Relaxed structures from a DFT study of an O vacancy near the interface of amorphous HfO2 on amorphous Al2O3

They can include metastable forms and reference structures, such as a clean host or a free molecule. Learned potentials proposed many of the starting structures, and made any amorphous part.

A reaction's end (Al52H2Hf40O157), relaxed in r2SCAN:
251
Lattice="11 0 0 0 11 0 0 0 23.3476" pbc="T T T"
O 0.773 4.491 0.122
Hf 0.064 6.543 0.183
Hf 4.691 2.194 0.448
Hf 1.417 9.413 0.44
O 9.712 3.049 0.52
O 3.787 5.413 0.493
O 7.209 7.222 0.595
O 2.551 0.174 0.691
Hf 8.203 1.833 0.831
O 1.77 7.437 1.124
Hf 8.086 8.911 1.073
Hf 4.393 9.946 1.108
O 10.125 8.221 1.156
O 4.47 7.768 1.289
O 8.621 10.983 1.49
O 7.466 4.923 1.587
O 0.991 1.884 1.716
O 6.347 9.767 1.792
O 5.064 3.717 1.925
Hf 5.31 5.79 1.872
O 10.166 5.602 2.005
O 4.518 1.139 2.103
Hf 0.067 3.716 2.105
O 1.075 9.707 2.5
O 7.16 1.808 2.716
Hf 2.419 0.666 2.837
Hf 2.842 8.125 2.843
O 1.714 4.387 2.862
Hf 10.717 8.236 3.139
O 8.47 9.012 3.155
O 3.692 9.985 3.166
Hf 8.46 5.256 3.284
O 3.928 6.377 3.321
Hf 7.37 10.859 3.282
O 9.549 3.464 3.525
O 6.626 6.468 3.486
O 1.239 7.062 3.603
Hf 5.265 2.652 3.665
O 3.417 1.916 4.122
O 9.423 6.948 4.187
O 1.216 0.85 4.443
O 7.085 4.019 4.358
Hf 2.501 5.269 4.369
O 8.901 0.501 4.509
O 4.479 4.307 4.491
Hf 7.453 7.971 4.702
O 6.358 9.789 4.708
Hf 8.352 2.482 4.996
O 10.787 9.099 4.975
O 6.381 1.647 5.251
Hf 10.714 0.066 5.447
O 3.069 8.231 5.363
O 1.82 3.619 5.47
Hf 5.728 5.606 5.478
O 7.75 6.137 5.77
O 5.688 7.625 5.779
O 1.262 6.135 5.904
Hf 4.61 9.4 5.898
Hf 2.53 1.705 6.031
O 4.081 0.326 6.063
O 10.222 2.025 6.114
Hf 10.38 7.246 6.116
O 10.04 5.149 6.185
O 8.553 8.667 6.214
O 3.871 5.678 6.604
O 1.35 0.07 6.843
O 4.217 2.833 6.792
O 8.147 3.189 6.886
Hf 0.722 4.309 6.979
Hf 2.601 7.251 7.106
Hf 5.568 1.343 7.224
O 0.79 8.253 7.337
O 6.271 5.008 7.383
O 9.834 10.668 7.415
Hf 8.354 5.125 7.453
Hf 7.846 9.889 7.58
O 5.809 10.163 7.572
O 7.635 0.882 7.658
O 1.596 2.555 7.787
O 9.462 6.973 7.899
O 3.656 8.82 7.886
Hf 9.412 1.806 8.006
Hf 4.574 4.283 8.166
O 1.667 5.56 8.324
O 10.173 3.82 8.362
Hf 0.601 9.999 8.361
O 3.836 0.919 8.616
O 5.821 2.743 8.887
O 10.984 0.896 9.355
O 8.327 9.28 9.37
Hf 4.258 10.109 9.437
O 8.373 5.433 9.548
O 4.201 5.942 9.458
Hf 2.154 1.76 9.588
O 3.289 3.532 9.622
O 2.07 10.428 9.735
Hf 9.398 7.408 9.866
O 10.984 8.697 9.935
O 8.883 2.256 9.951
O 5.727 8.575 10.009
Hf 2.302 5.315 10.187
Hf 9.728 4.095 10.286
O 5.876 0.124 10.351
O 2.273 7.351 10.412
O 0.924 3.814 10.476
Hf 5.393 2.203 10.821
Hf 4.415 7.367 10.882
O 10.482 6.032 10.964
Hf 7.178 9.723 11.05
O 3.599 1.407 11.185
Hf 10.156 0.979 11.276
H 7.641 4.444 11.341
O 3.633 9.234 11.287
Hf 1.508 9.048 11.379
O 8.278 7.853 11.476
O 1.198 1.525 11.631
O 5.071 3.921 11.648
H 7.828 3.833 11.741
O 8.294 0.279 11.754
O 10.126 2.961 12.034
O 10.92 10.206 12.078
Al 0.89 3.281 12.195
O 3.356 5.902 12.213
O 5.88 6.651 12.176
O 6.474 1.937 12.626
Al 2.698 1.226 12.714
Al 10.669 6.232 12.706
Al 5.081 5.187 12.799
Al 7.368 7.318 12.918
O 0.934 7.522 12.888
O 6.814 9.133 12.988
O 0.766 4.887 13.071
O 2.076 10.442 13.211
Al 8.065 1.309 13.302
O 8.942 6.029 13.34
O 2.242 2.942 13.352
O 4.19 0.655 13.648
O 9.836 0.859 13.612
Al 2.419 6.7 13.557
Al 0.287 10.711 13.843
O 6.536 4.547 13.89
O 3.47 8.123 13.992
Al 5.616 1.527 14.127
O 8.595 2.841 14.239
Al 8.25 4.554 14.18
Al 3.554 9.998 14.238
O 4.516 5.684 14.494
O 7.011 0.463 14.558
Al 1.57 4.091 14.677
O 6.772 7.284 14.727
Al 6.809 9.702 14.663
O 0.862 1.202 14.882
Al 10.212 2.15 14.891
Al 4.864 7.469 14.984
O 2.031 5.83 15.079
O 10.766 9.662 15.178
O 10.835 3.842 15.277
Al 5.492 4.468 15.314
O 5.141 9.434 15.253
O 5.27 2.686 15.473
O 8.188 9.179 15.65
O 3.083 10.778 15.772
O 8.405 5.195 15.857
Al 8.179 7.34 15.936
Al 2.201 1.315 16.026
O 2.409 3.172 15.986
O 9.976 7.07 16.1
O 9.63 1.226 16.288
Al 10.261 5.176 16.428
Al 9.311 10.415 16.367
Al 0.061 8.453 16.455
O 4.298 7.234 16.645
Al 2.324 6.235 16.822
O 5.91 4.859 16.979
Al 4.34 10.238 17.01
O 1.627 7.9 17.106
Al 5.556 2.266 17.245
O 0.742 5.483 17.324
O 7.275 2.808 17.422
Al 7.691 4.628 17.43
O 5.373 0.593 17.464
O 7.367 7.114 17.503
Al 8.572 1.643 17.61
O 10.367 9.672 17.612
O 8.052 10.972 17.634
O 2.548 1.501 17.724
Al 2.571 3.333 17.786
Al 5.605 7.526 17.804
O 9.591 4.328 17.911
O 3.221 5.113 17.899
O 5.539 9.238 17.985
O 2.96 10.022 18.178
O 4.44 3.094 18.419
Al 4.918 4.9 18.512
Al 2.127 8.607 18.667
Al 6.836 10.255 18.673
O 1.173 3.483 18.914
Al 0.193 5.007 19.01
O 7.675 5.101 19.148
Al 2.72 0.462 19.243
O 9.208 2.02 19.177
O 5.342 6.512 19.177
Al 10.723 10.33 19.238
Al 8.051 6.975 19.28
O 9.782 6.827 19.402
O 0.889 0.594 19.513
O 7.709 8.868 19.465
Al 8.862 3.802 19.643
O 0.706 8.937 19.654
O 1.179 6.223 19.891
O 3.124 7.867 19.877
O 6.763 0.405 20.117
Al 1.014 2.259 20.197
O 2.767 1.951 20.273
O 5.388 4.373 20.276
Al 4.003 3.148 20.424
Al 0.032 7.488 20.405
O 9.535 10.742 20.442
O 10.326 4.224 20.534
O 3.829 10.613 20.486
Al 8.339 1.217 20.58
Al 2.742 6.268 20.742
O 7.889 2.988 20.902
Al 5.796 6.052 20.979
O 7.314 6.995 20.983
O 3.007 4.482 21.097
Al 4.038 8.849 21.089
Al 7.329 8.743 21.19
Al 5.316 0.244 21.281
O 5.104 2.183 21.429
O 5.72 9.35 21.445
Al 6.418 3.43 21.665
O 4.377 6.914 21.676
O 0.498 2.38 21.905
O 10.992 7.972 22.094
Al 9.694 10.605 22.203
Al 10.413 3.841 22.345
O 8.605 0.995 22.353
O 6.459 5.054 22.381
O 1.977 6.316 22.365
O 8.447 9.329 22.444
O 9.451 5.456 22.711
O 3.151 8.912 22.67
Al 2.524 4.529 22.884
O 0.254 10.946 22.945
O 5.109 0.301 23.051
O 2.838 2.758 23.227
Al 1.356 1.484 23.325
O 6.627 2.652 23.317
Al 7.809 5.674 23.344
Al 3.361 7.122 23.307

A reaction's end (Al52H2Hf40O157), relaxed in r2SCAN:
251
Lattice="11 0 0 0 11 0 0 0 23.3476" pbc="T T T"
Al 3.322 7.16 0.013
O 0.772 4.516 0.143
Hf 0.065 6.554 0.234
Hf 1.206 9.497 0.345
Hf 4.712 2.306 0.447
O 2.433 0.165 0.532
O 9.688 3.077 0.507
O 3.769 5.452 0.525
O 7.141 7.275 0.603
Hf 8.186 1.842 0.821
Hf 4.533 9.991 0.959
Hf 8.09 8.948 1.104
O 1.764 7.597 1.155
O 10.077 8.232 1.15
O 4.44 7.824 1.32
O 8.612 10.982 1.48
O 7.492 4.981 1.567
O 1.003 1.936 1.672
O 6.326 9.83 1.801
Hf 5.363 5.818 1.852
O 4.419 1.161 2.01
O 5.079 3.763 1.96
O 10.216 5.66 2.014
Hf 0.088 3.769 2.143
O 0.908 9.823 2.361
O 7.074 1.763 2.631
O 3.461 9.938 2.637
Hf 2.356 0.715 2.751
O 1.664 4.395 3.031
Hf 2.915 7.999 3.054
Hf 10.689 8.267 3.149
O 8.438 9.017 3.177
Hf 8.431 5.252 3.31
O 3.924 6.283 3.33
Hf 7.376 10.883 3.384
O 9.545 3.473 3.507
O 6.612 6.46 3.482
Hf 5.279 2.628 3.671
O 1.222 7.129 3.683
O 3.473 1.814 4.136
O 9.409 6.931 4.19
O 7.091 3.973 4.33
O 1.242 0.852 4.418
O 8.953 0.546 4.493
O 4.491 4.219 4.616
Hf 2.572 5.181 4.603
Hf 7.441 7.92 4.74
O 6.364 9.748 4.759
O 3.191 8.556 4.936
Hf 8.374 2.506 5.032
O 10.766 9.126 4.953
O 6.429 1.56 5.153
Hf 10.764 0.073 5.456
O 1.886 3.515 5.554
Hf 5.672 5.55 5.653
O 7.702 6.055 5.799
O 5.718 7.58 5.846
O 1.254 6.036 6.032
Hf 4.599 9.269 6.046
O 4.162 0.256 6.09
Hf 2.606 1.624 6.087
O 10.293 2.09 6.143
O 9.985 5.059 6.141
Hf 10.438 7.152 6.118
O 8.583 8.574 6.231
O 3.762 5.874 6.448
O 1.408 10.99 6.793
O 8.075 3.144 6.899
O 4.296 2.793 7.01
Hf 0.585 4.087 6.982
Hf 5.615 1.229 7.211
O 0.838 8.187 7.303
O 9.887 10.618 7.395
O 7.694 0.798 7.496
O 6.213 4.987 7.532
Hf 8.355 5.082 7.511
Hf 7.894 9.815 7.577
Hf 2.466 6.931 7.658
O 5.851 10.089 7.712
O 1.565 2.396 7.808
O 3.643 8.673 7.84
O 9.525 6.869 7.9
Hf 9.423 1.746 8.025
O 9.996 3.794 8.435
O 1.489 5.25 8.357
Hf 0.655 9.931 8.352
Hf 4.786 4.035 8.635
O 3.847 0.75 8.685
O 5.963 2.386 8.945
O 0.072 0.779 9.34
O 4.04 5.944 9.272
O 8.333 9.237 9.372
Hf 4.275 9.864 9.444
Hf 2.188 1.641 9.604
O 8.272 5.463 9.609
O 3.091 3.514 9.658
O 1.955 7.261 9.84
O 2.13 10.276 9.769
O 8.948 2.003 9.928
Hf 9.398 7.335 9.891
O 10.896 8.736 9.895
O 5.805 8.424 10.037
Hf 2.076 5.245 10.289
Hf 9.448 3.974 10.485
O 5.797 10.947 10.485
O 0.702 3.786 10.558
O 5.396 4.069 10.827
Hf 5.565 1.937 10.887
Hf 4.667 6.987 10.884
H 7.627 3.449 11.036
O 10.481 6.035 11.009
Hf 7.227 9.618 11.089
O 3.612 8.762 11.168
Hf 10.199 0.8 11.258
O 3.676 1.525 11.25
Hf 1.49 8.812 11.286
O 8.417 7.916 11.55
O 1.224 1.456 11.599
O 8.243 0.256 11.788
Al 6.705 4.611 11.897
O 3.182 5.983 11.965
O 6.316 6.385 11.954
O 10.045 2.698 12.083
O 10.981 10.078 12.098
Al 0.782 3.177 12.22
H 8.555 4.728 12.221
Al 2.712 1.229 12.731
O 6.465 2.088 12.7
Al 10.729 6.265 12.761
O 1.104 7.428 12.83
Al 7.505 7.31 12.994
O 6.775 9.056 13.01
O 0.593 4.763 13.116
O 2.128 10.48 13.209
Al 8.145 1.352 13.306
O 2.184 2.916 13.347
O 9.089 6.356 13.619
Al 2.741 6.63 13.596
O 4.239 0.663 13.656
O 9.842 0.742 13.674
O 6.709 4.577 13.741
Al 0.342 10.657 13.851
O 3.532 8.209 14.002
Al 8.448 4.594 14.109
Al 5.63 1.548 14.191
O 8.661 2.837 14.284
Al 3.561 10.029 14.252
O 4.433 5.888 14.412
O 7.04 0.488 14.511
Al 1.526 4.088 14.668
Al 6.83 9.734 14.655
O 6.768 7.26 14.755
O 0.866 1.193 14.903
Al 10.238 2.109 14.923
Al 5.481 4.648 15.031
Al 4.903 7.546 15.007
O 1.994 5.831 15.055
O 10.821 9.632 15.205
O 5.271 2.86 15.332
O 5.184 9.499 15.295
O 10.833 3.82 15.364
O 8.223 9.184 15.603
O 8.443 5.207 15.843
O 3.051 10.789 15.777
Al 8.219 7.327 15.903
Al 2.199 1.336 16.041
O 2.414 3.19 15.976
O 9.99 7.084 16.232
O 9.637 1.21 16.32
Al 9.334 10.411 16.34
Al 10.278 5.197 16.467
Al 0.076 8.459 16.501
O 4.317 7.341 16.675
O 5.878 4.9 16.841
Al 2.318 6.27 16.793
Al 4.36 10.32 16.975
Al 5.52 2.441 17.105
O 1.648 7.931 17.137
O 5.298 0.766 17.204
Al 7.639 4.66 17.35
O 7.266 2.857 17.355
O 0.768 5.513 17.351
O 7.373 7.195 17.495
Al 8.511 1.643 17.57
O 10.362 9.702 17.629
O 8.023 10.963 17.612
O 2.503 1.552 17.747
Al 2.561 3.392 17.765
Al 5.624 7.645 17.808
O 3.216 5.183 17.89
O 9.63 4.393 17.962
O 5.548 9.368 18.023
O 2.991 10.078 18.199
O 4.434 3.174 18.387
Al 4.925 4.993 18.426
Al 2.142 8.665 18.675
Al 6.909 10.238 18.722
O 1.201 3.545 18.947
Al 0.195 5.043 19.029
O 9.143 2.058 19.133
O 7.64 5.133 19.075
Al 2.709 0.513 19.247
O 5.345 6.593 19.164
Al 10.714 10.383 19.234
Al 8.024 6.983 19.279
O 9.742 6.9 19.516
O 7.67 8.86 19.536
O 0.879 0.638 19.554
Al 8.852 3.849 19.594
O 0.706 8.995 19.667
O 3.088 7.926 19.933
O 1.141 6.266 19.953
O 6.724 0.441 20.088
Al 1.03 2.311 20.2
O 5.382 4.443 20.25
O 2.783 1.998 20.283
Al 4.008 3.221 20.373
O 9.472 10.79 20.395
Al 8.288 1.29 20.54
O 10.303 4.234 20.549
Al 0.029 7.567 20.453
O 3.808 10.653 20.536
Al 2.714 6.316 20.77
O 7.875 3.059 20.877
Al 5.737 6.093 20.977
O 7.284 6.975 21.015
O 3.011 4.538 21.113
Al 4 8.898 21.14
Al 7.267 8.712 21.247
Al 5.305 0.326 21.258
O 5.099 2.254 21.407
Al 6.41 3.496 21.648
O 5.683 9.384 21.557
O 4.343 6.973 21.711
O 0.503 2.415 21.908
Al 9.56 10.636 22.144
O 0.089 8.099 22.164
O 8.489 1.016 22.316
Al 10.394 3.872 22.352
O 6.393 5.103 22.411
O 1.957 6.351 22.413
O 8.415 9.314 22.448
O 9.457 5.544 22.717
O 3.132 8.97 22.772
Al 2.525 4.569 22.89
O 0.095 10.961 22.897
O 5.186 0.414 23.035
O 2.845 2.806 23.225
Al 1.366 1.553 23.282
O 6.643 2.732 23.305
Al 7.785 5.747 23.311

A reaction's end (Al52H2Hf40O157), relaxed in r2SCAN:
251
Lattice="11 0 0 0 11 0 0 0 23.3476" pbc="T T T"
O 0.774 4.491 0.123
Hf 0.065 6.543 0.183
Hf 4.692 2.192 0.448
Hf 1.418 9.413 0.44
O 9.712 3.049 0.52
O 3.787 5.413 0.494
O 7.212 7.223 0.594
O 2.552 0.174 0.691
Hf 8.204 1.833 0.831
O 1.772 7.437 1.125
Hf 8.088 8.911 1.073
Hf 4.394 9.946 1.11
O 10.127 8.222 1.156
O 4.471 7.767 1.29
O 8.622 10.984 1.491
O 7.466 4.923 1.586
O 0.992 1.884 1.716
O 6.348 9.766 1.793
O 5.064 3.716 1.925
Hf 5.31 5.789 1.871
O 10.166 5.602 2.005
O 4.519 1.137 2.103
Hf 0.067 3.716 2.104
O 1.076 9.708 2.5
O 7.16 1.809 2.717
Hf 2.42 0.665 2.837
Hf 2.843 8.124 2.844
O 1.714 4.388 2.863
Hf 10.718 8.238 3.139
O 8.472 9.013 3.155
O 3.693 9.984 3.169
Hf 8.461 5.257 3.282
O 3.928 6.377 3.322
Hf 7.372 10.86 3.281
O 9.55 3.464 3.524
O 6.628 6.468 3.485
O 1.238 7.064 3.603
Hf 5.266 2.651 3.665
O 3.417 1.916 4.122
O 9.423 6.948 4.187
O 1.216 0.851 4.443
O 7.086 4.02 4.358
Hf 2.502 5.268 4.37
O 8.902 0.502 4.509
O 4.48 4.307 4.491
Hf 7.453 7.972 4.701
O 6.36 9.79 4.708
Hf 8.352 2.483 4.995
O 10.787 9.1 4.976
O 6.382 1.648 5.251
Hf 10.714 0.067 5.447
O 3.068 8.231 5.364
O 1.821 3.619 5.471
Hf 5.729 5.607 5.477
O 7.75 6.139 5.772
O 5.687 7.625 5.777
O 1.262 6.134 5.904
Hf 4.611 9.402 5.896
Hf 2.53 1.705 6.031
O 4.081 0.327 6.063
O 10.222 2.026 6.114
Hf 10.38 7.245 6.115
O 10.04 5.149 6.186
O 8.553 8.667 6.215
O 3.871 5.678 6.603
O 1.35 0.07 6.843
O 4.217 2.833 6.792
O 8.147 3.189 6.886
Hf 0.722 4.309 6.978
Hf 2.601 7.252 7.105
Hf 5.568 1.344 7.225
O 0.789 8.253 7.337
O 6.27 5.008 7.382
O 9.834 10.669 7.415
Hf 8.353 5.125 7.454
Hf 7.845 9.889 7.579
O 5.808 10.163 7.57
O 7.635 0.882 7.659
O 1.596 2.555 7.787
O 9.463 6.973 7.899
O 3.656 8.82 7.886
Hf 9.411 1.806 8.006
Hf 4.573 4.284 8.166
O 1.668 5.559 8.324
O 10.173 3.82 8.363
Hf 0.6 9.999 8.361
O 3.836 0.918 8.615
O 5.821 2.744 8.887
O 10.984 0.895 9.355
O 8.326 9.28 9.37
Hf 4.257 10.109 9.436
O 8.373 5.433 9.549
O 4.201 5.941 9.459
Hf 2.153 1.76 9.588
O 3.289 3.531 9.622
O 2.07 10.428 9.735
Hf 9.398 7.409 9.866
O 10.983 8.697 9.935
O 8.883 2.256 9.95
O 5.726 8.575 10.009
Hf 2.301 5.315 10.188
Hf 9.729 4.095 10.286
O 5.876 0.124 10.351
O 2.272 7.351 10.412
O 0.924 3.814 10.476
Hf 5.391 2.204 10.821
Hf 4.414 7.367 10.881
O 10.482 6.033 10.964
Hf 7.177 9.723 11.05
O 3.599 1.406 11.185
Hf 10.156 0.979 11.276
H 7.642 4.445 11.344
O 3.632 9.234 11.287
Hf 1.507 9.048 11.379
O 8.278 7.853 11.476
O 1.197 1.525 11.63
O 5.068 3.92 11.649
H 7.824 3.831 11.741
O 8.293 0.279 11.754
O 10.126 2.96 12.034
O 10.919 10.206 12.078
Al 0.89 3.281 12.195
O 3.356 5.903 12.213
O 5.88 6.651 12.176
O 6.473 1.938 12.625
Al 2.697 1.226 12.714
Al 10.67 6.232 12.706
Al 5.081 5.188 12.799
Al 7.368 7.319 12.919
O 0.934 7.522 12.888
O 6.813 9.134 12.988
O 0.766 4.886 13.071
O 2.076 10.443 13.211
Al 8.065 1.309 13.302
O 8.943 6.029 13.34
O 2.241 2.941 13.352
O 4.19 0.655 13.649
O 9.836 0.859 13.612
Al 2.42 6.701 13.558
Al 0.287 10.711 13.843
O 6.536 4.55 13.89
O 3.469 8.123 13.993
Al 5.615 1.528 14.127
O 8.595 2.841 14.239
Al 8.251 4.554 14.18
Al 3.553 9.998 14.238
O 4.516 5.685 14.494
O 7.01 0.464 14.558
Al 1.57 4.09 14.677
O 6.773 7.285 14.727
Al 6.809 9.703 14.663
O 0.861 1.202 14.882
Al 10.211 2.149 14.891
Al 4.864 7.471 14.985
O 2.03 5.83 15.079
O 10.766 9.662 15.178
O 10.835 3.842 15.277
Al 5.492 4.47 15.313
O 5.141 9.434 15.252
O 5.27 2.689 15.471
O 8.188 9.179 15.65
O 3.081 10.776 15.772
O 8.405 5.195 15.857
Al 8.179 7.341 15.936
Al 2.2 1.314 16.027
O 2.408 3.172 15.986
O 9.976 7.07 16.1
O 9.628 1.225 16.288
Al 10.261 5.175 16.428
Al 9.311 10.415 16.367
Al 0.061 8.453 16.455
O 4.3 7.236 16.645
Al 2.322 6.235 16.823
O 5.911 4.86 16.979
Al 4.34 10.239 17.01
O 1.627 7.9 17.106
Al 5.554 2.268 17.243
O 0.741 5.483 17.324
O 7.274 2.808 17.422
Al 7.691 4.627 17.43
O 5.37 0.596 17.458
O 7.368 7.116 17.504
Al 8.571 1.642 17.61
O 10.367 9.672 17.612
O 8.051 10.971 17.635
O 2.546 1.501 17.725
Al 2.571 3.333 17.787
Al 5.605 7.528 17.805
O 9.59 4.327 17.91
O 3.22 5.114 17.899
O 5.541 9.24 17.986
O 2.961 10.022 18.178
O 4.439 3.095 18.418
Al 4.918 4.901 18.512
Al 2.127 8.607 18.667
Al 6.84 10.251 18.676
O 1.173 3.484 18.914
Al 0.192 5.007 19.011
O 7.675 5.1 19.147
Al 2.72 0.462 19.244
O 9.207 2.02 19.176
O 5.343 6.513 19.177
Al 10.723 10.33 19.239
Al 8.052 6.973 19.281
O 9.783 6.824 19.401
O 0.889 0.593 19.514
O 7.712 8.866 19.467
Al 8.862 3.801 19.643
O 0.706 8.937 19.654
O 1.18 6.222 19.891
O 3.124 7.867 19.878
O 6.764 0.405 20.117
Al 1.015 2.26 20.197
O 2.768 1.951 20.273
O 5.388 4.372 20.276
Al 4.003 3.148 20.424
Al 0.032 7.488 20.404
O 9.535 10.742 20.442
O 10.326 4.223 20.533
O 3.829 10.613 20.487
Al 8.339 1.217 20.58
Al 2.743 6.268 20.742
O 7.889 2.988 20.902
Al 5.796 6.052 20.979
O 7.315 6.993 20.983
O 3.007 4.482 21.098
Al 4.039 8.849 21.09
Al 7.33 8.74 21.192
Al 5.317 0.244 21.28
O 5.104 2.183 21.428
O 5.721 9.349 21.444
Al 6.418 3.429 21.665
O 4.378 6.914 21.677
O 0.499 2.38 21.906
O 10.991 7.971 22.094
Al 9.695 10.605 22.202
Al 10.414 3.841 22.345
O 8.606 0.995 22.353
O 6.459 5.054 22.381
O 1.978 6.316 22.365
O 8.448 9.329 22.445
O 9.452 5.456 22.711
O 3.153 8.912 22.671
Al 2.525 4.529 22.884
O 0.255 10.946 22.945
O 5.111 0.3 23.051
O 2.839 2.758 23.227
Al 1.357 1.484 23.325
O 6.627 2.651 23.318
Al 7.81 5.674 23.343
Al 3.362 7.122 23.308
